Relaxed surfaces of AuZn2GaTe4 (I-42m)

Miller indices refer to the conventional cell with roughly a = 6.2 Å, c = 12.2 Å. A slab's termination, or an adsorbate's site, needn't be the most stable one. Unless it was free, the lattice is the bulk crystal's, which may come from another functional.

A (110) slab (3 Au, 3 Ga, 12 Te and 6 Zn atoms), relaxed in r2SCAN with the first 8 atoms held:
24
Lattice="7.5128 0 0 -2.4086 7.1163 0 0 0 25.2621" pbc="T T F"
Au 0 0 11.509
Te 2.571 0.918 11.509
Ga 2.552 3.558 11.509
Te 5.058 4.387 11.509
Te 1.29 4.464 13.643
Zn 3.756 0 13.698
Zn -1.204 3.558 13.698
Te 6.251 0.905 13.753
Te 2.581 0.742 6.987
Te 5.229 4.433 6.987
Au 2.957 3.268 7.731
Ga -2.057 6.864 7.756
Zn 3.696 0.033 9.265
Te 6.197 0.944 9.29
Zn 6.258 3.605 9.265
Te 1.255 4.488 9.425
Te 2.515 0.944 15.844
Te 5.016 4.432 15.844
Ga -2.336 7.064 15.873
Au 2 3.954 16.179
Zn -0.683 3.397 17.413
Zn 1.667 6.674 17.413
Te 6.361 0.826 18.016
Te 1.291 4.463 18.686

A (102) slab (5 Au, 5 Ga, 20 Te and 10 Zn atoms), relaxed in r2SCAN:
40
Lattice="6.1925 0 0 0 17.3916 0 0 0 23.0484" pbc="T T F"
Te 1.335 6.467 6.646
Te 1.638 2.3 6.94
Te 1.653 14.938 7.018
Te 1.583 10.647 7.283
Au 0.596 17.334 7.53
Zn 0.286 4.317 7.748
Zn 0.385 12.887 7.939
Ga 0.482 8.421 8.08
Zn 3.008 2.149 9.143
Te 4.536 17.354 9.127
Au 2.24 6.604 9.175
Ga 3.001 15.212 9.225
Te 4.425 4.422 9.359
Zn 3.126 10.759 9.431
Te 4.504 12.996 9.429
Te 4.548 8.516 9.553
Te 1.353 2.146 11.349
Zn 6.018 17.343 11.278
Te 1.546 15.289 11.45
Ga 5.937 4.286 11.524
Au 0.128 12.982 11.524
Te 1.546 10.675 11.599
Te 1.353 6.426 11.699
Zn 6.018 8.621 11.771
Te 4.548 0.055 13.495
Te 4.504 12.968 13.619
Zn 3.126 15.205 13.618
Te 4.425 4.15 13.689
Ga 3.001 10.751 13.823
Au 2.24 1.968 13.874
Zn 3.008 6.423 13.906
Te 4.536 8.61 13.922
Ga 0.482 0.151 14.968
Zn 0.385 13.076 15.109
Zn 0.286 4.255 15.301
Au 0.596 8.629 15.519
Te 1.583 15.316 15.765
Te 1.653 11.025 16.03
Te 1.638 6.272 16.109
Te 1.335 2.104 16.402

A (101) slab (6 Au, 6 Ga, 24 Te and 12 Zn atoms), relaxed in r2SCAN:
48
Lattice="6.1925 0 0 0 13.6903 0 0 0 30.8284" pbc="T T F"
Te 4.714 4.936 7.707
Te 1.81 11.44 7.704
Au 0.029 13.216 8.13
Zn 3.346 3.341 9.043
Te 1.627 7.451 9.092
Zn 0.414 9.723 9.116
Te 4.382 0.839 9.329
Ga 6.077 5.593 9.774
Ga 3.017 12.315 9.884
Te 1.304 3.436 10.56
Te 4.526 10.231 10.567
Zn 3.025 8.08 11.226
Zn 6.12 1.273 11.318
Te 4.695 6.186 11.953
Te 1.536 12.977 11.967
Au 3.083 4.07 12.497
Au 6.166 10.838 12.651
Te 4.63 1.974 13.393
Te 1.576 8.763 13.355
Zn 3.067 13.623 14.048
Zn 6.18 6.759 14.069
Te 1.522 4.7 14.731
Te 4.571 11.556 14.764
Ga 6.182 2.666 15.425
Ga 3.086 9.466 15.403
Te 1.475 0.577 16.065
Te 4.618 7.433 16.098
Zn 3.084 5.373 16.76
Zn 6.163 12.199 16.781
Te 1.534 10.159 17.435
Te 4.672 3.369 17.474
Au 3.07 1.294 18.178
Au 6.179 8.062 18.332
Te 1.599 5.946 18.875
Te 4.632 12.845 18.861
Zn 3.024 10.859 19.51
Zn 6.121 4.052 19.602
Te 1.43 1.901 20.262
Te 4.4 8.696 20.268
Ga 6.113 13.508 20.945
Ga 2.981 6.539 21.054
Te 1.285 11.293 21.499
Zn 3.51 2.409 21.712
Te 4.723 4.681 21.736
Zn 0.25 8.791 21.786
Au 3.126 12.606 22.698
Te 4.906 0.693 23.124
Te 1.618 7.196 23.121

A (001) slab (3 Au, 3 Ga, 12 Te and 6 Zn atoms), relaxed in r2SCAN:
24
Lattice="6.1925 0 0 0 6.1925 0 0 0 32.5745" pbc="T T F"
Te 1.846 1.478 8.55
Zn 0 3.096 8.594
Te 4.347 4.714 8.55
Au 0 0 9.966
Ga 3.096 3.096 10.251
Te 4.654 1.566 11.732
Te 1.539 4.626 11.732
Zn 3.096 0 13.218
Zn 0 3.096 13.253
Te 1.517 1.508 14.735
Te 4.675 4.684 14.735
Ga 0 0 16.287
Au 3.096 3.096 16.287
Te 4.675 1.508 17.839
Te 1.517 4.684 17.839
Zn 0 3.096 19.322
Zn 3.096 0 19.357
Te 1.539 1.566 20.843
Te 4.654 4.626 20.843
Ga 3.096 3.096 22.324
Au 0 0 22.608
Te 4.347 1.478 24.024
Zn 0 3.096 23.981
Te 1.846 4.714 24.024
